Relaxed point defects in PbCaBi4Nb4O18 (Cm)

Each is one defect in a periodic cell, named by the atoms that it adds and removes. Nearby atoms may have rearranged, and its site needn't be the most stable one. Unless it was free, the lattice is the bulk crystal's, which may come from another functional.

One O vacancy (Bi16Ca4Nb16O71Pb4, charge +2), loosely relaxed in r2SCAN:
111
Lattice="-11.0685 0 -0.1305 -5.4998 0 11.0956 -2.7499 12.4864 5.5478" pbc="T T T"
Pb -11 0 -0.098
Pb -5.465 0.001 -0.018
O -4.377 2.229 0.945
O -7.1 1.631 1.321
O -1.552 1.651 1.413
O -10.597 -0.001 2.279
O -5.131 0.001 2.471
O -11.315 3.918 2.533
O -5.9 3.932 2.531
Nb -10.975 2.069 2.619
Ca -8.208 0.001 2.666
Nb -5.461 2.113 2.674
Ca -2.711 0 2.86
Bi -8.04 5.103 2.948
Bi -2.485 4.986 3.142
O -3.895 2.177 3.746
O -9.41 1.925 3.775
O -12.285 1.592 3.961
O -6.845 1.632 4.063
O -12.276 6.278 4.232
O -9.492 6.267 4.225
O -3.947 6.243 4.331
O -6.745 6.291 4.277
O -3.051 0.001 5.231
O -13.303 3.907 5.223
O -10.565 8.558 5.217
O -5.01 8.561 5.309
Nb -13.784 2.085 5.376
Nb -8.214 2.335 5.421
O -7.869 4.112 5.442
Nb -10.999 10.383 5.404
Pb -11.049 0 5.513
Pb -5.46 0.001 5.54
Nb -5.463 10.38 5.495
Bi -11.127 4.975 5.769
Bi -13.844 7.504 5.774
Bi -8.318 7.476 5.812
Bi -5.529 5.07 5.877
O -9.875 2.198 6.406
O -12.641 10.237 6.41
O -4.372 2.224 6.475
O -7.126 10.258 6.495
O -12.597 1.543 6.801
O -7.178 1.536 6.821
O -9.849 10.856 6.869
O -9.646 6.188 7.011
O -12.394 6.271 7.003
O -4.303 10.836 6.962
O -4.096 6.244 7.112
O -6.856 6.321 7.091
O -10.55 0.001 7.941
O -5.08 0.002 7.988
O -11.407 3.916 7.964
O -5.874 3.92 8.037
O -14.067 8.568 8.079
O -8.65 8.557 8.083
Nb -10.947 2.09 8.178
Nb -5.435 2.086 8.239
Nb -13.724 10.417 8.166
Nb -8.211 10.374 8.221
Ca -13.734 -0.001 8.338
Bi -10.791 7.385 8.498
Bi -13.546 4.958 8.576
Bi -7.978 4.979 8.628
Bi -5.235 7.5 8.688
O -14.958 2.174 9.185
O -9.413 2.184 9.284
O -6.646 10.313 9.295
O -12.161 10.557 9.325
O -12.282 1.641 9.514
O -15.034 10.894 9.51
O -6.762 1.659 9.578
O -9.597 10.858 9.611
O -15.028 6.208 9.781
O -12.243 6.219 9.773
O -9.494 6.194 9.825
O -6.697 6.243 9.879
O -14.083 0.002 10.723
O -8.53 0 10.817
O -13.314 3.929 10.766
O -16.054 8.579 10.77
O -7.76 3.925 10.856
Nb -16.534 10.403 10.923
Nb -13.749 2.104 10.952
Nb -8.213 2.107 11.042
O -10.619 8.371 10.989
Nb -10.961 10.146 10.969
Bi -16.591 4.982 11.319
Bi -13.876 7.512 11.317
Bi -11.068 5.012 11.361
Bi -8.279 7.414 11.422
O -15.393 2.248 11.957
O -12.62 10.295 11.957
O -7.119 10.264 12.026
O -15.345 10.945 12.348
O -9.921 10.946 12.371
O -15.145 6.216 12.551
O -9.605 6.165 12.64
O -12.396 6.3 12.558
O -6.845 6.24 12.658
O -14.156 8.572 13.51
O -8.618 8.565 13.591
Nb -13.697 10.398 13.727
Nb -8.185 10.399 13.787
Ca -10.942 12.485 13.99
Bi -16.297 7.528 14.124
Bi -10.727 7.507 14.176
O -17.707 10.318 14.734
O -12.163 10.304 14.834
O -15.032 10.848 15.062
O -9.513 10.827 15.126

One Nb vacancy (Bi16Ca4Nb15O72Pb4, charge -5), relaxed in r2SCAN:
111
Lattice="-11.0685 0 -0.1305 -5.4998 0 11.0956 -2.7499 12.4864 5.5478" pbc="T T T"
Pb -10.979 0.005 -0.09
O -7.117 1.63 1.26
O -1.64 1.566 1.401
O -11.437 3.957 2.403
O -5.844 3.983 2.504
Nb -10.955 2.128 2.558
Nb -5.406 2.131 2.626
Ca -2.648 0.009 2.907
Ca -8.179 0.218 2.89
Bi -2.502 4.976 3.14
Bi -8.041 4.689 3.441
O -9.391 2.251 3.483
O -3.8 2.195 3.651
O -6.621 1.623 3.916
O -12.243 1.63 3.965
O -12.252 6.206 4.231
O -9.544 6.175 4.294
O -6.699 6.271 4.285
O -3.936 6.26 4.281
O -3.076 0.013 5.219
O -13.299 3.895 5.197
O -10.482 8.556 5.311
O -5.01 8.566 5.326
Nb -13.773 2.062 5.378
Pb -10.777 0.236 5.481
O -7.744 4.188 5.454
Nb -11 10.392 5.466
Nb -5.472 10.4 5.48
Pb -5.725 0.162 5.566
Bi -11.092 4.96 5.844
Bi -13.931 7.495 5.77
Bi -5.731 4.904 5.891
Bi -8.364 7.505 5.871
O -10.219 2.33 6.391
O -4.392 2.264 6.436
O -12.679 10.197 6.383
O -7.159 10.199 6.385
O -12.726 1.619 6.896
O -9.881 10.906 6.931
O -12.441 6.274 6.988
O -4.369 10.893 6.954
O -6.926 1.423 7.115
O -9.639 6.199 7.068
O -4.112 6.242 7.147
O -6.866 6.325 7.145
O -14.238 8.582 7.945
O -13.284 12.443 7.931
O -7.734 12.451 7.915
O -8.616 8.558 8.005
Nb -10.894 2.191 8.111
O -5.859 3.96 8.131
Nb -5.519 2.089 8.186
O -11.407 4.018 8.17
Nb -13.702 10.4 8.195
Nb -8.165 10.424 8.219
Ca -13.693 0.028 8.365
Ca -8.194 0.01 8.392
Bi -13.591 5.056 8.522
Bi -8.046 5.017 8.613
Bi -5.259 7.533 8.665
Bi -10.776 7.556 8.66
O -14.88 2.078 9.144
O -9.287 2.171 9.166
O -12.158 10.085 9.209
O -6.565 10.304 9.225
O -12.261 1.63 9.549
O -14.992 10.884 9.531
O -9.423 10.758 9.601
O -6.635 1.671 9.746
O -15.058 6.249 9.773
O -9.508 6.218 9.828
O -12.316 6.318 9.781
O -6.744 6.271 9.882
O -16.08 8.625 10.727
O -11.287 12.237 10.653
Nb -13.757 2.139 10.843
O -13.383 3.972 10.802
O -10.489 8.498 10.76
O -7.806 3.94 10.891
Nb -16.528 10.454 10.941
Pb -10.996 0.052 11.048
Nb -8.204 2.107 10.999
Nb -11.005 10.368 11.037
Bi -16.647 5.036 11.3
Bi -11.174 5.039 11.4
Bi -13.873 7.507 11.414
Bi -8.353 7.522 11.446
O -15.473 2.177 11.836
O -9.928 2.218 11.879
O -12.667 10.13 11.969
O -7.121 10.206 12.004
O -15.405 10.901 12.419
O -15.263 6.264 12.521
O -9.861 10.809 12.503
O -9.657 6.202 12.605
O -12.387 6.352 12.565
O -6.905 6.276 12.668
O -13.302 12.464 13.492
O -8.598 8.535 13.578
O -14.19 8.556 13.578
O -7.681 12.379 13.624
Nb -13.717 10.41 13.726
Nb -8.118 10.39 13.807
Bi -16.292 7.467 14.137
Bi -10.797 7.47 14.165
O -17.647 10.159 14.761
O -12.134 10.277 14.761
O -15 10.813 15.112
O -9.455 10.807 15.16
O -16.842 12.407 16.244
O -11.317 12.463 16.259

One Nb vacancy (Bi16Ca4Nb15O72Pb4, charge -4, atomic moments summing to 0.9 μB), loosely relaxed in r2SCAN:
111
Lattice="-11.0685 0 -0.1305 -5.4998 0 11.0956 -2.7499 12.4864 5.5478" pbc="T T T"
Pb -10.98 0.004 -0.08
O -7.12 1.64 1.299
O -1.626 1.565 1.382
O -11.441 3.948 2.422
O -5.875 3.947 2.549
Nb -10.957 2.124 2.563
Nb -5.379 2.118 2.631
Ca -2.64 0.006 2.899
Ca -8.175 0.208 2.918
Bi -2.512 5 3.123
Bi -8.064 4.706 3.426
O -9.385 2.236 3.478
O -3.767 2.227 3.622
O -6.511 1.499 3.992
O -12.267 1.603 3.975
O -12.263 6.218 4.235
O -9.552 6.195 4.307
O -6.717 6.285 4.283
O -3.948 6.263 4.28
O -3.26 0.008 5.204
O -13.317 3.921 5.224
O -10.496 8.568 5.318
O -5.004 8.572 5.32
Nb -13.772 2.105 5.364
O -7.751 4.188 5.436
Pb -10.78 0.236 5.493
Nb -10.998 10.401 5.49
Nb -5.465 10.401 5.471
Pb -5.669 0.144 5.63
Bi -11.086 4.978 5.845
Bi -13.931 7.49 5.769
Bi -5.745 4.91 5.872
Bi -8.368 7.515 5.872
O -10.232 2.331 6.393
O -4.407 2.287 6.408
O -12.684 10.208 6.394
O -7.153 10.199 6.382
O -12.747 1.596 6.871
O -4.358 10.896 6.946
O -6.879 1.369 7.046
O -12.44 6.281 6.998
O -9.887 10.909 6.964
O -9.641 6.209 7.073
O -4.111 6.241 7.149
O -6.872 6.328 7.144
O -13.301 12.45 7.922
O -7.696 12.447 7.884
O -14.231 8.593 7.975
O -8.64 8.585 8.03
Nb -10.907 2.192 8.112
O -5.869 3.954 8.132
Nb -5.488 2.104 8.188
O -11.421 4.017 8.172
Nb -13.703 10.407 8.205
Nb -8.137 10.433 8.22
Ca -13.687 0.014 8.368
Ca -8.192 0.017 8.373
Bi -13.593 5.051 8.524
Bi -8.056 5.015 8.614
Bi -5.263 7.513 8.651
Bi -10.79 7.554 8.651
O -14.903 2.056 9.136
O -9.302 2.176 9.166
O -12.127 10.134 9.198
O -6.527 10.268 9.196
O -12.282 1.632 9.549
O -15.005 10.911 9.546
O -6.663 1.639 9.68
O -9.313 10.869 9.68
O -15.065 6.239 9.781
O -9.527 6.209 9.833
O -12.317 6.309 9.794
O -6.754 6.268 9.882
O -10.468 8.529 10.729
O -11.295 12.248 10.673
O -13.389 3.956 10.799
O -16.088 8.598 10.75
Nb -13.747 2.122 10.875
O -7.79 3.925 10.867
Nb -16.533 10.411 10.931
Pb -10.983 0.042 11.041
Nb -8.205 2.098 10.988
Nb -11 10.385 11.04
Bi -16.641 5.035 11.301
Bi -11.179 5.038 11.387
Bi -13.875 7.495 11.42
Bi -8.354 7.511 11.425
O -15.478 2.184 11.837
O -9.918 2.226 11.893
O -12.641 10.131 11.985
O -7.134 10.167 11.982
O -15.416 10.91 12.397
O -15.262 6.258 12.536
O -9.832 10.83 12.496
O -9.66 6.197 12.603
O -12.385 6.344 12.572
O -6.903 6.277 12.664
O -7.646 12.368 13.504
O -13.318 12.465 13.499
O -8.586 8.523 13.587
O -14.2 8.563 13.571
Nb -13.722 10.412 13.732
Nb -8.119 10.362 13.801
Bi -16.3 7.475 14.138
Bi -10.811 7.466 14.157
O -17.652 10.2 14.767
O -12.138 10.275 14.762
O -15.002 10.811 15.12
O -9.45 10.823 15.144
O -11.321 12.466 16.249
O -16.835 12.419 16.264

One Bi vacancy (Bi15Ca4Nb16O72Pb4, charge -3), loosely relaxed in r2SCAN:
111
Lattice="-11.0685 0 -0.1305 -5.4998 0 11.0956 -2.7499 12.4864 5.5478" pbc="T T T"
O -7.119 1.636 1.356
O -1.593 1.645 1.421
O -5.038 0.016 2.411
O -10.585 0.053 2.375
O -5.837 3.939 2.494
O -11.398 3.96 2.451
Nb -10.967 2.111 2.621
Nb -5.434 2.117 2.673
Ca -8.206 0.009 2.828
Ca -2.675 0.004 2.908
Bi -8.177 5.072 3.003
Bi -2.447 5.071 3.088
O -3.855 2.149 3.729
O -9.392 2.227 3.675
O -6.733 1.647 4.041
O -12.271 1.681 3.988
O -6.761 6.273 4.232
O -12.4 6.272 4.319
O -4.024 6.267 4.256
O -9.463 6.067 4.433
O -8.574 0.016 5.168
O -13.392 3.914 5.28
O -5.065 8.569 5.308
Nb -13.776 2.108 5.396
O -7.719 3.887 5.37
Nb -10.984 10.289 5.439
Nb -8.224 2.097 5.468
Nb -5.464 10.377 5.481
Pb -13.718 12.472 5.482
Pb -8.224 12.468 5.544
Bi -13.818 7.43 5.649
Bi -11.09 5.099 5.669
Bi -8.411 7.431 5.739
O -10.602 8.524 5.689
Bi -5.591 5.018 5.789
O -9.916 2.236 6.412
O -12.706 10.316 6.382
O -7.151 10.259 6.437
O -4.409 2.206 6.452
O -12.653 1.607 6.879
O -7.111 1.558 6.944
O -9.863 10.94 6.898
O -4.099 6.203 7.031
O -12.395 6.32 7.031
O -6.902 6.264 7.007
O -4.34 10.871 6.97
O -9.663 6.198 7.091
O -11.388 3.93 8.123
O -5.863 3.924 8.057
O -14.135 8.55 8.072
O -8.627 8.559 8.105
Nb -10.962 2.107 8.188
Nb -5.425 2.098 8.249
Nb -13.722 10.365 8.155
Nb -8.198 10.38 8.207
Bi -13.522 4.991 8.545
Bi -8.023 5.002 8.606
Bi -10.794 7.487 8.552
Bi -5.228 7.479 8.604
O -9.375 2.13 9.226
O -14.918 2.192 9.168
O -12.136 10.343 9.198
O -6.621 10.339 9.27
O -15.018 10.866 9.522
O -12.257 1.617 9.555
O -6.715 1.637 9.616
O -9.489 10.857 9.587
O -15.055 6.206 9.703
O -9.494 6.229 9.837
O -12.263 6.256 9.804
O -6.734 6.281 9.808
O -14.081 0.041 10.716
O -13.274 3.907 10.741
O -16.094 8.561 10.666
O -8.548 0.008 10.783
O -7.822 3.908 10.793
O -5.77 12.461 10.81
O -10.568 8.575 10.854
Nb -16.512 10.375 10.929
Nb -13.75 2.084 10.969
Nb -8.221 2.09 11.029
Nb -10.973 10.396 10.998
Pb -13.722 12.478 11.085
Pb -8.183 12.478 11.13
Bi -16.597 5.015 11.337
Bi -11.091 5.004 11.366
Bi -13.894 7.459 11.379
Bi -8.305 7.478 11.38
O -15.424 2.283 11.927
O -12.653 10.314 11.941
O -9.906 2.235 11.968
O -7.116 10.244 12.026
O -15.379 10.818 12.423
O -15.036 6.045 12.458
O -6.951 6.217 12.549
O -9.846 10.892 12.476
O -9.66 6.245 12.595
O -12.37 6.286 12.579
O -13.909 8.497 13.522
O -13.353 12.464 13.501
O -8.636 8.565 13.625
O -7.749 12.474 13.562
Nb -13.712 10.309 13.732
Nb -8.151 10.365 13.814
Ca -16.454 12.456 13.927
Ca -10.975 12.467 13.976
Bi -10.827 7.5 14.105
O -17.681 10.314 14.788
O -12.127 10.355 14.796
O -15.026 10.71 15.141
O -9.466 10.843 15.173

One Bi vacancy (Bi15Ca4Nb16O72Pb4, charge -4, atomic moments summing to 0.9 μB), loosely relaxed in r2SCAN:
111
Lattice="-11.0685 0 -0.1305 -5.4998 0 11.0956 -2.7499 12.4864 5.5478" pbc="T T T"
O -7.127 1.629 1.361
O -1.6 1.651 1.43
O -5.033 0.038 2.419
O -10.58 0.086 2.39
O -11.41 3.963 2.431
O -5.853 3.933 2.477
Nb -10.958 2.104 2.629
Nb -5.431 2.104 2.676
Bi -8.17 5.051 3.005
Bi -2.447 5.054 3.083
O -3.853 2.174 3.726
O -9.389 2.27 3.678
O -12.264 1.695 3.996
O -6.729 1.651 4.045
O -6.765 6.265 4.229
O -4.022 6.26 4.247
O -12.4 6.262 4.31
O -9.463 6.049 4.431
O -8.576 0.042 5.168
O -3.016 0 5.266
O -13.386 3.916 5.28
O -5.053 8.555 5.291
Nb -13.778 2.103 5.402
O -7.708 3.886 5.368
Nb -10.983 10.281 5.38
Nb -5.459 10.368 5.419
Nb -8.226 2.089 5.475
Pb -8.225 12.447 5.527
Pb -13.728 12.452 5.474
Bi -13.823 7.418 5.635
Bi -11.102 5.084 5.673
Bi -8.421 7.422 5.726
O -10.604 8.517 5.657
Bi -5.603 4.996 5.8
O -4.413 2.224 6.449
O -9.919 2.254 6.41
O -12.645 10.349 6.457
O -7.078 10.265 6.52
O -12.661 1.613 6.888
O -9.83 10.931 6.899
O -7.118 1.561 6.952
O -4.104 6.2 7.025
O -12.405 6.31 7.024
O -6.912 6.258 7.002
O -4.305 10.879 6.968
O -9.673 6.193 7.083
O -10.597 0.009 7.964
O -4.993 0.02 8.028
O -5.875 3.924 8.038
O -11.398 3.929 8.114
O -14.14 8.539 8.086
O -8.642 8.548 8.118
Nb -13.755 10.358 8.12
Nb -10.955 2.099 8.193
Nb -8.229 10.373 8.163
Nb -5.419 2.088 8.255
Ca -10.957 12.466 8.363
Ca -5.427 12.475 8.439
Bi -13.516 4.97 8.543
Bi -10.799 7.478 8.544
Bi -8.017 4.985 8.606
Bi -5.228 7.469 8.604
O -14.914 2.228 9.169
O -9.368 2.156 9.223
O -12.179 10.366 9.257
O -6.667 10.358 9.337
O -15.017 10.897 9.533
O -12.251 1.618 9.561
O -6.708 1.646 9.624
O -9.491 10.889 9.603
O -15.053 6.195 9.699
O -12.264 6.246 9.797
O -9.495 6.225 9.83
O -6.738 6.275 9.804
O -14.081 0.054 10.71
O -13.261 3.904 10.741
O -16.085 8.548 10.658
O -8.545 0.032 10.789
O -7.813 3.909 10.788
O -10.564 8.565 10.849
Nb -16.51 10.371 10.866
Nb -10.962 10.39 10.947
Nb -13.752 2.076 10.973
Nb -8.224 2.084 11.037
Pb -13.726 12.461 11.08
Pb -8.185 12.465 11.119
Bi -16.606 4.991 11.347
Bi -11.1 4.981 11.366
Bi -13.904 7.446 11.373
Bi -8.311 7.466 11.368
O -15.423 2.301 11.926
O -9.911 2.252 11.963
O -12.582 10.34 12.016
O -7.048 10.261 12.109
O -15.346 10.824 12.417
O -15.039 6.031 12.455
O -6.96 6.209 12.543
O -9.81 10.902 12.469
O -9.666 6.237 12.587
O -12.376 6.272 12.571
O -13.917 8.482 13.528
O -8.656 8.556 13.634
Nb -13.747 10.303 13.685
Nb -8.178 10.36 13.771
Ca -16.45 12.434 13.907
Ca -10.977 12.449 13.962
Bi -10.832 7.491 14.1
O -17.722 10.324 14.836
O -12.172 10.374 14.86
O -15.022 10.748 15.151
O -9.466 10.877 15.186

One Pb vacancy (Bi16Ca4Nb16O72Pb3, charge -2), loosely relaxed in r2SCAN:
111
Lattice="-11.0685 0 -0.1305 -5.4998 0 11.0956 -2.7499 12.4864 5.5478" pbc="T T T"
Pb -5.5 0 -0.03
O -7.128 1.597 1.323
O -1.625 1.612 1.465
O -5.043 0.002 2.429
O -11.453 3.904 2.441
O -5.887 3.934 2.487
Nb -10.97 2.037 2.558
Nb -5.429 2.095 2.638
Ca -8.211 0.003 2.812
Ca -2.661 0.001 2.912
Bi -8.031 4.995 3.074
Bi -2.476 4.984 3.156
O -9.398 2.177 3.64
O -3.866 2.188 3.711
O -12.268 1.65 3.983
O -6.735 1.652 4.01
O -12.259 6.264 4.239
O -9.499 6.248 4.271
O -3.967 6.246 4.345
O -6.736 6.26 4.299
O -8.571 0 5.153
O -3.044 0.003 5.238
O -13.329 3.932 5.226
O -10.531 8.628 5.193
O -7.784 3.919 5.276
O -4.986 8.608 5.298
Nb -13.774 2.096 5.388
Nb -8.241 2.09 5.431
Nb -11.076 10.466 5.411
Pb -10.998 0 5.467
Nb -5.396 10.461 5.501
Bi -11.131 4.999 5.828
Bi -13.896 7.518 5.84
Bi -5.59 4.985 5.908
Bi -8.357 7.504 5.854
O -9.915 2.247 6.378
O -12.675 10.152 6.389
O -7.128 10.263 6.417
O -4.381 2.239 6.46
O -12.643 1.6 6.847
O -7.112 1.597 6.905
O -9.88 10.891 6.871
O -9.684 6.232 7.036
O -12.438 6.27 7.035
O -4.377 10.877 7.012
O -4.153 6.219 7.124
O -6.914 6.259 7.082
O -10.536 0.001 7.919
O -5.024 0.006 7.948
O -11.396 3.932 8.017
O -14.216 8.583 7.981
O -8.637 8.554 8.039
O -13.342 12.479 7.976
O -5.872 3.897 8.085
Nb -13.716 10.462 8.104
Nb -10.937 2.086 8.191
Nb -8.178 10.392 8.183
Ca -13.731 0 8.339
Nb -5.426 2.043 8.292
Ca -8.173 0.001 8.413
Bi -13.534 4.938 8.628
Bi -10.781 7.491 8.62
Bi -7.989 4.959 8.684
Bi -5.22 7.51 8.702
O -14.876 2.181 9.134
O -9.364 2.179 9.22
O -12.152 10.298 9.192
O -6.621 10.302 9.263
O -12.232 1.625 9.525
O -15.022 10.832 9.533
O -6.711 1.606 9.618
O -9.489 10.838 9.556
O -15.013 6.223 9.791
O -12.25 6.24 9.819
O -9.485 6.228 9.847
O -6.72 6.241 9.895
O -14.06 0.001 10.679
O -8.583 0.002 10.748
O -13.279 3.859 10.743
O -7.736 3.88 10.845
O -16.085 8.554 10.779
O -10.532 8.567 10.826
Nb -16.521 10.391 10.935
Nb -13.827 2.018 10.96
Nb -8.149 2.03 11.05
Nb -10.988 10.396 10.979
Pb -8.203 12.485 11.089
Bi -16.642 4.978 11.375
Bi -11.107 4.98 11.403
Bi -13.877 7.491 11.38
Bi -8.338 7.494 11.446
O -15.424 2.324 11.936
O -12.661 10.243 11.929
O -9.879 2.229 11.962
O -7.131 10.259 12.012
O -15.392 10.887 12.395
O -9.858 10.89 12.453
O -15.186 6.218 12.582
O -9.659 6.226 12.631
O -12.432 6.256 12.584
O -6.898 6.269 12.67
O -14.142 8.556 13.563
O -8.615 8.589 13.643
Nb -13.685 10.402 13.74
Nb -8.177 10.44 13.836
Bi -16.287 7.546 14.171
Bi -10.74 7.526 14.234
O -17.628 10.316 14.682
O -12.115 10.31 14.771
O -14.983 10.861 15.074
O -9.464 10.886 15.163

One interstitial O atom (Bi16Ca4Nb16O73Pb4, charge -2), loosely relaxed in r2SCAN:
113
Lattice="-11.0685 0 -0.1305 -5.4998 0 11.0956 -2.7499 12.4864 5.5478" pbc="T T T"
Pb -5.468 0.079 0.04
O -1.587 1.592 1.434
O -7.125 1.744 1.379
O -11.415 3.915 2.429
O -5.002 0.15 2.481
O -5.873 3.981 2.485
Nb -10.993 2.085 2.621
Nb -5.401 2.117 2.725
Ca -8.223 0.115 2.882
Bi -8.024 4.975 2.994
Bi -2.522 4.974 3.074
O -9.4 2.174 3.662
O -3.837 2.321 3.769
O -12.27 1.654 3.995
O -6.729 1.72 4.089
O -12.308 6.241 4.166
O -9.561 6.189 4.154
O -6.744 6.24 4.227
O -3.994 6.208 4.313
O -10.648 8.477 4.905
O -8.604 0.019 5.23
O -3.022 0.058 5.271
O -13.269 3.928 5.261
O -7.85 3.951 5.324
O -5.034 8.566 5.314
Nb -13.778 2.1 5.426
Nb -8.259 2.115 5.486
Nb -5.486 10.382 5.506
Pb -13.675 12.414 5.476
Nb -10.801 10.295 5.6
Bi -13.89 7.497 5.74
Bi -8.537 7.505 5.662
Bi -11.183 4.993 5.784
Bi -5.627 5.037 5.833
O -9.954 2.252 6.408
O -12.525 10.223 6.447
O -4.398 2.265 6.472
O -7.132 10.222 6.534
O -12.654 1.624 6.908
O -9.759 11.37 6.941
O -7.139 1.62 6.951
O -9.655 6.236 7.029
O -12.446 6.294 6.973
O -9.699 9.104 6.966
O -4.308 10.848 6.953
O -4.166 6.238 7.06
O -6.914 6.313 7.06
O -14.173 8.551 7.939
O -13.335 12.458 7.936
O -10.604 0.006 7.965
O -5.026 0.017 7.998
O -11.387 3.955 8.036
O -5.887 3.926 8.107
Nb -10.965 2.105 8.204
Nb -8.373 10.267 8.186
Nb -13.705 10.366 8.179
Nb -5.421 2.082 8.266
Ca -5.45 12.434 8.452
Bi -13.535 4.999 8.592
Bi -8.001 4.973 8.57
Bi -10.649 7.546 8.627
Bi -5.325 7.488 8.587
O -8.405 8.487 8.894
O -9.379 2.149 9.249
O -14.923 2.169 9.18
O -12.167 10.238 9.272
O -6.647 10.471 9.293
O -15.01 10.802 9.539
O -6.705 1.597 9.632
O -12.258 1.68 9.575
O -9.568 10.917 9.575
O -15.064 6.248 9.708
O -6.722 6.222 9.833
O -12.312 6.276 9.836
O -9.482 6.14 9.882
O -14.049 0.016 10.751
O -13.369 3.934 10.757
O -7.716 3.881 10.809
O -16.172 8.542 10.763
O -10.509 8.579 10.913
Nb -13.761 2.083 10.994
Nb -8.198 2.075 11.049
Nb -10.98 10.403 11.04
Nb -5.527 10.359 11
Pb -13.786 12.461 11.094
Pb -8.19 12.464 11.114
Bi -16.627 4.942 11.26
Bi -13.868 7.439 11.269
Bi -8.311 7.468 11.28
Bi -11.103 4.981 11.405
O -15.452 2.211 11.926
O -9.859 2.322 12.004
O -12.66 10.257 12
O -7.147 10.252 12.056
O -15.422 10.858 12.404
O -15.144 6.149 12.474
O -9.848 10.887 12.498
O -9.654 6.2 12.622
O -6.901 6.167 12.575
O -12.424 6.297 12.57
O -14.188 8.547 13.608
Nb -13.746 10.368 13.742
O -8.562 8.535 13.754
Nb -8.139 10.366 13.863
Bi -16.371 7.484 14.013
Ca -16.481 12.434 13.953
Ca -10.955 12.468 13.986
Bi -10.74 7.486 14.142
O -12.172 10.312 14.82
O -17.68 10.393 14.813
O -14.977 10.832 15.199
O -9.499 10.849 15.175
O -11.287 12.479 16.354

One interstitial O atom (Bi16Ca4Nb16O73Pb4, charge -1, atomic moments summing to 0.9 μB), loosely relaxed in r2SCAN:
113
Lattice="-11.0685 0 -0.1305 -5.4998 0 11.0956 -2.7499 12.4864 5.5478" pbc="T T T"
Pb -5.461 0.082 0.102
O -1.607 1.584 1.412
O -7.118 1.734 1.386
O -4.973 0.143 2.399
O -11.42 3.91 2.423
O -5.846 3.99 2.498
Nb -10.999 2.083 2.629
Nb -5.408 2.146 2.723
Ca -8.231 0.106 2.869
Bi -8.036 4.981 2.996
Bi -2.521 4.974 3.071
O -9.405 2.169 3.664
O -3.845 2.284 3.775
O -12.275 1.657 4.001
O -6.722 1.7 4.074
O -12.305 6.238 4.17
O -9.56 6.194 4.157
O -6.757 6.247 4.233
O -4.001 6.2 4.311
O -10.633 8.507 4.874
O -8.594 0.018 5.226
O -3.015 0.055 5.296
O -13.276 3.922 5.26
O -7.841 3.942 5.307
O -5.054 8.528 5.345
Nb -13.776 2.095 5.445
Nb -8.25 2.111 5.481
Nb -5.492 10.329 5.492
Pb -13.676 12.416 5.486
Nb -10.813 10.3 5.577
Bi -13.892 7.483 5.741
Bi -8.525 7.506 5.666
Bi -11.19 4.99 5.781
Bi -5.625 5.037 5.828
O -9.942 2.255 6.414
O -4.397 2.262 6.492
O -12.512 10.24 6.462
O -7.149 10.203 6.515
O -12.657 1.627 6.938
O -7.127 1.624 6.949
O -4.329 10.865 6.928
O -9.704 11.395 6.888
O -9.663 6.244 7.026
O -12.45 6.288 6.975
O -9.749 9.142 6.983
O -4.166 6.23 7.066
O -6.921 6.312 7.051
O -14.185 8.559 7.932
O -13.353 12.463 7.935
O -10.571 0.007 7.957
O -5.047 0.015 8.005
O -11.41 3.93 8.057
O -5.886 3.917 8.135
Nb -10.937 2.097 8.205
Nb -8.349 10.257 8.188
Nb -13.716 10.371 8.18
Nb -5.42 2.081 8.279
Ca -5.443 12.443 8.461
Bi -13.55 4.995 8.581
Bi -8.01 4.994 8.555
Bi -5.326 7.49 8.594
Bi -10.668 7.563 8.62
O -8.39 8.475 8.866
O -14.893 2.144 9.173
O -9.344 2.19 9.224
O -12.185 10.249 9.276
O -6.657 10.483 9.306
O -15.024 10.807 9.537
O -9.575 10.924 9.54
O -12.155 1.584 9.661
O -6.721 1.588 9.655
O -15.066 6.251 9.716
O -6.729 6.227 9.834
O -12.321 6.274 9.834
O -9.492 6.151 9.873
O -13.346 3.907 10.733
O -14.056 0.009 10.756
O -16.174 8.547 10.761
O -7.754 3.921 10.853
O -10.502 8.586 10.887
Nb -13.764 2.071 10.999
Nb -8.204 2.124 11.036
Nb -10.975 10.408 11.03
Nb -5.522 10.364 11.017
Pb -13.782 12.456 11.096
Pb -8.187 12.462 11.129
Bi -16.625 4.953 11.261
Bi -13.864 7.441 11.263
Bi -8.306 7.468 11.273
Bi -11.101 4.994 11.38
O -15.439 2.211 11.934
O -9.9 2.304 11.965
O -12.649 10.253 11.999
O -7.14 10.254 12.078
O -15.41 10.854 12.419
O -15.139 6.146 12.475
O -9.838 10.878 12.493
O -9.649 6.205 12.611
O -6.896 6.179 12.58
O -12.421 6.297 12.569
O -14.195 8.554 13.621
Nb -13.727 10.362 13.741
O -8.569 8.545 13.781
Nb -8.144 10.369 13.873
Bi -16.375 7.483 13.999
Ca -16.476 12.433 13.956
Ca -10.95 12.465 13.972
Bi -10.748 7.47 14.123
O -12.143 10.272 14.8
O -17.671 10.403 14.817
O -14.904 10.897 15.236
O -9.519 10.867 15.194
O -11.45 12.48 16.33
